Relaxed structures: P63/mmc Sm(0001) on Fm-3m BaF2(111)

4 cells of Sm(0001) on 3 of BaF2(111), with [2-1-10] along [1-21]; the film is strained by +3.8% and +3.8% in the plane and −2.3% along its normal. The learned potential PET-MAD placed the film on the substrate, for up to three pairs of terminations. DFT then relaxed up to 6 Å on each side of the interface, with the rest of the substrate held and the rest of the film rigid, and the same atoms of each slab alone.

The interface (Ba18F36Sm16), relaxed in r2SCAN+rVV10:
70
Lattice="0 7.5386 0 -6.5286 -3.7693 0 0 0 44.8" pbc="T T F"
F -4.352 -0.002 7.189
F -2.176 3.768 7.189
F 0 7.537 7.189
Ba -2.179 1.251 8.014
Ba -4.355 5.02 8.014
Ba -0.003 5.02 8.014
F -4.353 2.509 8.921
F -0.001 2.509 8.921
F -2.177 6.278 8.921
F -4.352 -2.511 10.658
F -6.528 1.258 10.658
F -2.175 1.258 10.658
Ba -2.181 -1.257 11.568
Ba -4.357 2.512 11.568
Ba -0.004 2.512 11.568
F -4.352 0 12.469
F 0 0 12.469
F -2.176 3.769 12.469
F -2.176 -1.256 14.246
F -4.352 2.513 14.246
F 0 2.513 14.246
Ba -4.352 0 15.134
Ba 0 0 15.134
Ba -2.176 3.769 15.134
F -4.352 -2.513 16.023
F -2.176 1.256 16.023
F 0 5.026 16.023
F -4.352 0 17.799
F 0 0 17.799
F -2.176 3.769 17.799
Ba -4.352 -2.513 18.688
Ba -2.176 1.256 18.688
Ba 0 5.026 18.688
F -2.176 -1.256 19.576
F -4.352 2.513 19.576
F 0 2.513 19.576
F -4.352 -2.513 21.353
F -2.176 1.256 21.353
F 0 5.026 21.353
Ba -6.503 -1.244 22.246
Ba -2.201 -1.244 22.246
Ba -4.352 2.482 22.246
F -2.175 3.767 23.12
F 0.001 7.536 23.098
F -4.352 -0.004 23.177
F -6.453 -1.224 24.921
F -2.249 -1.226 24.921
F -4.348 2.419 24.921
Ba -6.526 3.758 25.724
Ba -2.173 3.758 25.731
Ba -4.35 -0.015 26.024
F -1.95 1.383 26.799
F -4.342 4.747 26.804
F -0.222 5.135 26.791
Sm -1.362 1.619 29.107
Sm -4.412 4.107 29.11
Sm -0.721 5.497 29.103
Sm -4.345 -0.028 29.923
Sm -2.165 3.729 32.006
Sm -5.537 -1.951 32.253
Sm -2.082 -0.119 32.254
Sm -5.394 1.956 32.257
Sm -4.327 -0.025 35.077
Sm -1.063 1.86 35.077
Sm -4.327 3.744 35.077
Sm -1.063 5.629 35.077
Sm -6.507 -0.031 37.801
Sm -3.243 1.854 37.801
Sm -6.507 3.739 37.801
Sm -3.243 5.623 37.801

The strained slab of P63/mmc Sm(0001) alone (Sm16), relaxed in r2SCAN+rVV10:
16
Lattice="0 7.5386 0 -6.5286 -3.7693 0 0 0 21.6" pbc="T T F"
Sm -4.338 -0.083 6.542
Sm -1.073 1.802 6.543
Sm -4.337 3.687 6.543
Sm -1.074 5.571 6.543
Sm -5.431 -1.974 9.303
Sm -2.167 -0.09 9.303
Sm -5.431 1.795 9.303
Sm -2.167 3.68 9.304
Sm -4.332 -0.072 12.212
Sm -1.068 1.813 12.212
Sm -4.332 3.698 12.212
Sm -1.068 5.582 12.212
Sm -6.513 -0.078 14.936
Sm -3.248 1.807 14.936
Sm -6.513 3.692 14.936
Sm -3.248 5.576 14.936
